Relaxed structures: Fm-3m GeTe(110) on I-42d CuGaSe2(101)

4 cells of GeTe(110) on 3 of CuGaSe2(101), with [1-11] along [1-3-1]; the film is strained by +4.1% and −0.2% in the plane and +0.1% along its normal. The learned potential PET-MAD placed the film on the substrate, for up to three pairs of terminations. DFT then relaxed up to 6 Å on each side of the interface, with the rest of the substrate held and the rest of the film rigid, and the same atoms of each slab alone.

The interface (30 Cu, 30 Ga, 44 Ge, 60 Se and 44 Te atoms), relaxed in r2SCAN+rVV10:
208
Lattice="8.3915 6.1885 0 -8.3915 6.1885 0 0 0 60.48" pbc="T T F"
Se -6.977 5.305 6.728
Se -1.382 5.305 6.728
Se 4.212 5.305 6.728
Se 1.314 2.914 7.739
Se -1.483 9.103 7.739
Se 4.111 9.103 7.739
Ga -5.987 7.027 7.917
Ga -0.393 7.027 7.917
Ga 5.201 7.027 7.917
Ga -2.809 4.657 8.513
Ga 2.785 4.657 8.513
Ga -0.012 10.845 8.513
Se -4.11 6.612 9.292
Se 1.484 6.612 9.292
Se 7.079 6.612 9.292
Cu 0.112 2.336 9.733
Cu -2.685 8.524 9.733
Cu 2.91 8.524 9.733
Se -1.396 4.105 10.43
Se 4.198 4.105 10.43
Se 1.401 10.294 10.43
Cu -5.627 5.978 11.045
Cu -0.032 5.978 11.045
Cu 5.562 5.978 11.045
Se 1.394 1.666 11.664
Se -1.404 7.855 11.664
Se 4.191 7.855 11.664
Ga -2.797 3.527 12.305
Ga 2.797 3.527 12.305
Ga 0 9.715 12.305
Se -4.217 5.39 12.928
Se 1.377 5.39 12.928
Se 6.971 5.39 12.928
Ga 0 1.065 13.552
Ga -2.797 7.253 13.552
Ga 2.797 7.253 13.552
Se -1.399 2.938 14.195
Se -4.196 9.126 14.195
Se 1.399 9.126 14.195
Cu -5.594 4.791 14.8
Cu 0 4.791 14.8
Cu 5.594 4.791 14.8
Se -6.971 6.654 15.424
Se -1.377 6.654 15.424
Se 4.217 6.654 15.424
Cu -2.797 2.329 16.047
Cu 2.797 2.329 16.047
Cu 0 8.518 16.047
Se -4.196 4.183 16.652
Se 1.399 4.183 16.652
Se -1.399 10.371 16.652
Ga -2.797 6.055 17.295
Ga 2.797 6.055 17.295
Ga 0 12.244 17.295
Se -1.42 1.73 17.919
Se -4.217 7.919 17.919
Se 1.377 7.919 17.919
Ga 0 3.593 18.543
Ga -2.797 9.782 18.543
Ga 2.797 9.782 18.543
Se -6.993 5.466 19.186
Se -1.399 5.466 19.186
Se 4.196 5.466 19.186
Cu -5.594 7.32 19.79
Cu 0 7.32 19.79
Cu 5.594 7.32 19.79
Se 1.42 2.994 20.414
Se -1.377 9.183 20.414
Se 4.217 9.183 20.414
Cu -2.797 4.858 21.038
Cu 2.797 4.858 21.038
Cu 0 11.046 21.038
Se -4.196 6.711 21.642
Se 1.399 6.711 21.642
Se 6.993 6.711 21.642
Ga 0 2.396 22.285
Ga -2.797 8.584 22.285
Ga 2.797 8.584 22.285
Se -1.42 4.259 22.909
Se 4.174 4.259 22.909
Se 1.377 10.447 22.909
Ga -5.594 6.122 23.533
Ga 0 6.122 23.533
Ga 5.594 6.122 23.533
Se 1.399 1.806 24.176
Se -1.399 7.995 24.176
Se 4.196 7.995 24.176
Cu -2.797 3.66 24.78
Cu 2.797 3.66 24.78
Cu 0 9.848 24.78
Se -4.174 5.523 25.404
Se 1.42 5.523 25.404
Se 7.014 5.523 25.404
Cu -0.006 1.196 26.019
Cu -2.723 7.329 26.088
Cu 2.834 7.362 26.056
Se -1.391 3.063 26.61
Se -4.142 9.216 26.564
Se 1.385 9.198 26.602
Ga -5.617 4.891 27.236
Ga -0.059 4.964 27.248
Ga 5.671 4.851 27.312
Se 4.363 6.803 27.838
Se -7.084 6.715 27.9
Se -1.455 6.777 28.071
Ga 2.734 2.443 28.328
Ga -2.671 2.498 28.587
Ga 0.061 8.622 28.561
Se 1.415 4.329 29.046
Se -4.159 4.367 29.099
Cu 2.657 6.263 29.266
Se -1.383 10.449 29.275
Cu -2.937 6.234 29.941
Cu 0.045 12.314 29.897
Se -4.488 8.045 30.313
Se 1.66 8.103 30.263
Se -1.304 1.921 30.47
Cu 2.434 10.313 30.613
Cu 0.386 3.491 31.044
Cu -2.895 9.681 30.992
Ge 1.912 1.922 31.948
Te -7.234 5.532 32.211
Te -2.974 5.516 32.541
Te 5.091 5.5 32.542
Ge 5.336 8.251 32.459
Te 0.893 5.385 32.725
Ge 0.781 8.143 32.709
Ge -2.775 8.211 32.904
Te -5.149 8.522 34.337
Ge -5.247 5.208 34.446
Te -1.135 2.285 34.471
Ge 3.091 5.18 34.456
Te 2.953 8.538 34.527
Ge -1.098 5.103 34.608
Ge 7.126 5.27 34.645
Te -1.147 8.607 34.969
Ge 5.322 8.312 36.639
Te -7.398 5.524 36.749
Te 5.234 5.538 36.738
Te -3.304 5.466 36.813
Ge 1.16 8.241 36.826
Ge 0.984 2.07 36.924
Te 0.991 5.487 36.864
Ge -3.143 8.223 36.902
Te -1.143 2.364 38.872
Te 3.053 2.364 38.872
Ge -5.339 5.458 38.872
Ge -1.143 5.458 38.872
Ge 3.053 5.458 38.872
Ge 7.249 5.458 38.872
Te -1.143 8.552 38.872
Te 3.053 8.552 38.872
Ge 0.955 2.364 40.975
Te -3.241 5.458 40.975
Te 0.955 5.458 40.975
Te 5.151 5.458 40.975
Ge -3.241 8.552 40.975
Ge 0.955 8.552 40.975
Ge 5.151 8.552 40.975
Te 0.955 11.647 40.975
Te -1.143 2.364 43.078
Te 3.053 2.364 43.078
Ge -5.339 5.458 43.078
Ge -1.143 5.458 43.078
Ge 3.053 5.458 43.078
Ge 7.249 5.458 43.078
Te -1.143 8.552 43.078
Te 3.053 8.552 43.078
Ge 0.955 2.364 45.181
Te -3.241 5.458 45.181
Te 0.955 5.458 45.181
Te 5.151 5.458 45.181
Ge -3.241 8.552 45.181
Ge 0.955 8.552 45.181
Ge 5.151 8.552 45.181
Te 0.955 11.647 45.181
Te -1.143 2.364 47.285
Te 3.053 2.364 47.285
Ge -5.339 5.458 47.285
Ge -1.143 5.458 47.285
Ge 3.053 5.458 47.285
Ge 7.249 5.458 47.285
Te -1.143 8.552 47.285
Te 3.053 8.552 47.285
Ge -3.239 2.651 49.245
Ge 0.956 2.651 49.245
Ge -3.239 8.839 49.245
Ge 0.956 8.839 49.245
Te -3.24 5.368 49.311
Te 0.956 5.368 49.311
Te 5.151 5.368 49.311
Te 0.956 11.556 49.311
Te -1.141 2.262 51.66
Te 3.055 2.262 51.66
Te -1.141 8.45 51.66
Te 3.055 8.45 51.66
Ge -5.336 5.567 51.828
Ge -1.14 5.567 51.828
Ge 3.056 5.567 51.828
Ge 7.251 5.567 51.828
Ge -3.238 2.575 53.487
Ge 0.957 2.575 53.487
Ge -3.238 8.764 53.487
Ge 0.957 8.764 53.487
Te -3.242 5.323 53.699
Te 0.954 5.323 53.699
Te 5.15 5.323 53.699
Te 0.954 11.512 53.699

The strained slab of Fm-3m GeTe(110) alone (44 Ge and 44 Te atoms), relaxed in r2SCAN+rVV10:
88
Lattice="8.3915 6.1885 0 -8.3915 6.1885 0 0 0 34.56" pbc="T T F"
Te -3.227 5.279 6.716
Te 0.969 5.278 6.716
Te 5.165 5.278 6.716
Te 0.969 11.467 6.716
Ge -3.225 2.556 6.918
Ge 0.971 2.555 6.917
Ge -3.225 8.744 6.917
Ge 0.971 8.744 6.918
Ge -5.324 5.502 8.573
Ge -1.129 5.501 8.573
Ge 3.067 5.501 8.573
Ge 7.263 5.501 8.573
Te -1.127 2.219 8.746
Te -5.323 8.407 8.746
Te -1.127 8.407 8.746
Te 3.069 8.407 8.746
Te -3.226 5.298 11.035
Te 0.969 5.298 11.035
Te 5.165 5.298 11.035
Te 0.969 11.487 11.035
Ge -3.226 2.598 11.122
Ge 0.969 2.598 11.122
Ge -3.227 8.786 11.122
Ge 0.969 8.787 11.122
Te -1.129 2.287 13.074
Te 3.067 2.287 13.074
Ge -5.324 5.381 13.074
Ge -1.129 5.381 13.074
Ge 3.067 5.381 13.074
Ge 7.263 5.381 13.074
Te -1.129 8.475 13.074
Te 3.067 8.475 13.074
Ge 0.969 2.287 15.178
Te -3.227 5.381 15.178
Te 0.969 5.381 15.178
Te 5.165 5.381 15.178
Ge -3.227 8.475 15.178
Ge 0.969 8.475 15.178
Ge 5.165 8.475 15.178
Te 0.969 11.569 15.178
Te -1.129 2.287 17.281
Te 3.067 2.287 17.281
Ge -5.324 5.381 17.281
Ge -1.129 5.381 17.281
Ge 3.067 5.381 17.281
Ge 7.263 5.381 17.281
Te -1.129 8.475 17.281
Te 3.067 8.475 17.281
Ge 0.969 2.287 19.384
Te -3.227 5.381 19.384
Te 0.969 5.381 19.384
Te 5.165 5.381 19.384
Ge -3.227 8.475 19.384
Ge 0.969 8.475 19.384
Ge 5.165 8.475 19.384
Te 0.969 11.569 19.384
Te -1.129 2.287 21.487
Te 3.067 2.287 21.487
Ge -5.324 5.381 21.487
Ge -1.129 5.381 21.487
Ge 3.067 5.381 21.487
Ge 7.263 5.381 21.487
Te -1.129 8.475 21.487
Te 3.067 8.475 21.487
Ge -3.225 2.574 23.448
Ge 0.971 2.574 23.448
Ge -3.225 8.762 23.448
Ge 0.971 8.762 23.448
Te -3.226 5.291 23.513
Te 0.97 5.291 23.513
Te 5.166 5.291 23.513
Te 0.97 11.479 23.513
Te -1.126 2.184 25.862
Te -5.322 8.373 25.862
Te -1.126 8.373 25.862
Te 3.069 8.373 25.862
Ge -5.322 5.49 26.031
Ge -1.126 5.49 26.031
Ge 3.07 5.49 26.031
Ge 7.265 5.49 26.031
Ge -3.224 2.498 27.689
Ge 0.972 2.498 27.689
Ge -3.224 8.686 27.689
Ge 0.972 8.686 27.689
Te -3.227 5.246 27.902
Te 0.968 5.246 27.902
Te 5.164 5.246 27.902
Te 0.968 11.435 27.902

The interface (30 Cu, 30 Ga, 44 Ge, 60 Se and 44 Te atoms), relaxed in r2SCAN+rVV10:
208
Lattice="8.3915 6.1885 0 -8.3915 6.1885 0 0 0 60.48" pbc="T T F"
Se -1.78 1.667 6.655
Se -4.577 7.855 6.655
Se 1.018 7.855 6.655
Cu -0.081 0.382 7.346
Cu -2.878 6.571 7.346
Cu 2.717 6.571 7.346
Cu -0.322 2.949 7.941
Cu -3.119 9.137 7.941
Cu 2.475 9.137 7.941
Se -6.889 5.226 8.238
Se -1.294 5.226 8.238
Se 4.3 5.226 8.238
Ga -5.51 7.199 8.747
Ga 0.085 7.199 8.747
Ga 5.679 7.199 8.747
Se 1.42 2.841 9.492
Se -1.377 9.029 9.492
Se 4.217 9.029 9.492
Ga -2.793 4.752 10.088
Ga 2.802 4.752 10.088
Ga 0.004 10.941 10.088
Se -4.199 6.607 10.727
Se 1.395 6.607 10.727
Se 6.989 6.607 10.727
Cu -0.005 2.265 11.33
Cu -2.803 8.454 11.33
Cu 2.792 8.454 11.33
Se -1.377 4.126 11.954
Se 4.217 4.126 11.954
Se 1.42 10.314 11.954
Cu -5.594 5.989 12.578
Cu 0 5.989 12.578
Cu 5.594 5.989 12.578
Se 1.399 1.654 13.182
Se -1.399 7.842 13.182
Se 4.196 7.842 13.182
Ga -2.797 3.527 13.825
Ga 2.797 3.527 13.825
Ga 0 9.715 13.825
Se -4.217 5.39 14.449
Se 1.377 5.39 14.449
Se 6.971 5.39 14.449
Ga 0 1.065 15.073
Ga -2.797 7.253 15.073
Ga 2.797 7.253 15.073
Se -1.399 2.938 15.716
Se -4.196 9.126 15.716
Se 1.399 9.126 15.716
Cu -5.594 4.791 16.32
Cu 0 4.791 16.32
Cu 5.594 4.791 16.32
Se -6.971 6.654 16.944
Se -1.377 6.654 16.944
Se 4.217 6.654 16.944
Cu -2.797 2.329 17.568
Cu 2.797 2.329 17.568
Cu 0 8.518 17.568
Se -4.196 4.183 18.172
Se 1.399 4.183 18.172
Se -1.399 10.371 18.172
Ga -2.797 6.055 18.815
Ga 2.797 6.055 18.815
Ga 0 12.244 18.815
Se -1.42 1.73 19.439
Se -4.217 7.919 19.439
Se 1.377 7.919 19.439
Ga 0 3.593 20.063
Ga -2.797 9.782 20.063
Ga 2.797 9.782 20.063
Se -6.993 5.466 20.706
Se -1.399 5.466 20.706
Se 4.196 5.466 20.706
Cu -5.594 7.32 21.31
Cu 0 7.32 21.31
Cu 5.594 7.32 21.31
Se 1.42 2.994 21.934
Se -1.377 9.183 21.934
Se 4.217 9.183 21.934
Cu -2.797 4.858 22.558
Cu 2.797 4.858 22.558
Cu 0 11.046 22.558
Se -4.196 6.711 23.163
Se 1.399 6.711 23.163
Se 6.993 6.711 23.163
Ga 0 2.396 23.806
Ga -2.797 8.584 23.806
Ga 2.797 8.584 23.806
Se -1.42 4.259 24.429
Se 4.174 4.259 24.429
Se 1.377 10.447 24.429
Ga -5.594 6.122 25.053
Ga 0 6.122 25.053
Ga 5.594 6.122 25.053
Se 1.397 1.812 25.706
Se -1.403 7.972 25.701
Se 4.204 8.003 25.702
Cu 2.821 3.647 26.309
Cu -0.013 9.834 26.289
Cu -2.727 3.624 26.362
Se -4.164 5.494 26.909
Se 1.413 5.501 26.898
Se 7.06 5.56 26.882
Cu 2.78 7.374 27.521
Cu 0.023 1.238 27.593
Cu -2.697 7.283 27.613
Se -4.072 9.2 28.061
Se 1.328 9.193 28.163
Se -1.399 3.057 28.3
Ga -5.734 4.997 28.665
Ga 5.589 4.983 28.703
Ga 0.033 4.957 28.821
Se 4.111 6.743 29.395
Se -7.012 6.834 29.475
Se -1.463 6.689 29.572
Ga 2.97 2.381 29.97
Ga -3.008 2.458 30.048
Ga -0.1 8.627 30.092
Se 1.872 4.532 30.362
Se -1.24 10.764 30.518
Se -4.646 4.152 30.641
Te -3.827 8.09 32.098
Ge 5.333 5.011 32.482
Ge -3.319 5.369 32.488
Te 1.008 7.909 32.458
Ge 0.797 5.04 32.657
Te 5.444 7.874 32.687
Ge 0.968 11.35 32.724
Te 0.744 1.758 32.796
Ge -5.465 8.258 34.405
Te -5.285 4.919 34.506
Te 2.887 4.901 34.478
Ge -1.021 8.121 34.52
Ge 3.198 8.278 34.516
Te -1.146 10.932 34.507
Ge -1.083 1.998 34.781
Te -1.258 4.771 34.876
Te 0.832 7.957 36.637
Ge 0.889 5.155 36.668
Te 0.922 1.766 36.949
Ge -3.171 4.723 36.923
Te -3.279 8.094 36.909
Te 4.973 8.099 36.897
Ge 5.068 4.671 37.01
Ge 0.946 11.405 37.001
Ge -1.209 1.861 38.927
Te -5.405 4.955 38.927
Te -1.209 4.955 38.927
Te 2.987 4.955 38.927
Ge -5.405 8.049 38.927
Ge -1.209 8.049 38.927
Ge 2.987 8.049 38.927
Te -1.209 11.143 38.927
Te 0.889 1.861 41.03
Ge -3.307 4.955 41.03
Ge 0.889 4.955 41.03
Ge 5.085 4.955 41.03
Te -3.307 8.049 41.03
Te 0.889 8.049 41.03
Te 5.085 8.049 41.03
Ge 0.889 11.143 41.03
Ge -1.209 1.861 43.133
Te -5.405 4.955 43.133
Te -1.209 4.955 43.133
Te 2.987 4.955 43.133
Ge -5.405 8.049 43.133
Ge -1.209 8.049 43.133
Ge 2.987 8.049 43.133
Te -1.209 11.143 43.133
Te 0.889 1.861 45.236
Ge -3.307 4.955 45.236
Ge 0.889 4.955 45.236
Ge 5.085 4.955 45.236
Te -3.307 8.049 45.236
Te 0.889 8.049 45.236
Te 5.085 8.049 45.236
Ge 0.889 11.143 45.236
Ge -1.209 1.861 47.34
Te -5.405 4.955 47.34
Te -1.209 4.955 47.34
Te 2.987 4.955 47.34
Ge -5.405 8.049 47.34
Ge -1.209 8.049 47.34
Ge 2.987 8.049 47.34
Te -1.209 11.143 47.34
Ge -3.305 5.242 49.3
Ge 0.89 5.242 49.3
Ge 5.086 5.242 49.3
Ge 0.89 11.43 49.3
Te 0.889 1.77 49.366
Te -3.306 7.959 49.366
Te 0.889 7.959 49.366
Te 5.085 7.959 49.366
Te -5.402 4.853 51.715
Te -1.207 4.853 51.715
Te 2.989 4.853 51.715
Te -1.207 11.041 51.715
Ge -1.206 1.969 51.884
Ge -5.402 8.158 51.884
Ge -1.206 8.158 51.884
Ge 2.989 8.158 51.884
Ge -3.305 5.166 53.542
Ge 0.891 5.166 53.542
Ge 5.087 5.166 53.542
Ge 0.891 11.355 53.542
Te 0.888 1.726 53.754
Te -3.308 7.914 53.754
Te 0.888 7.914 53.754
Te 5.084 7.914 53.754
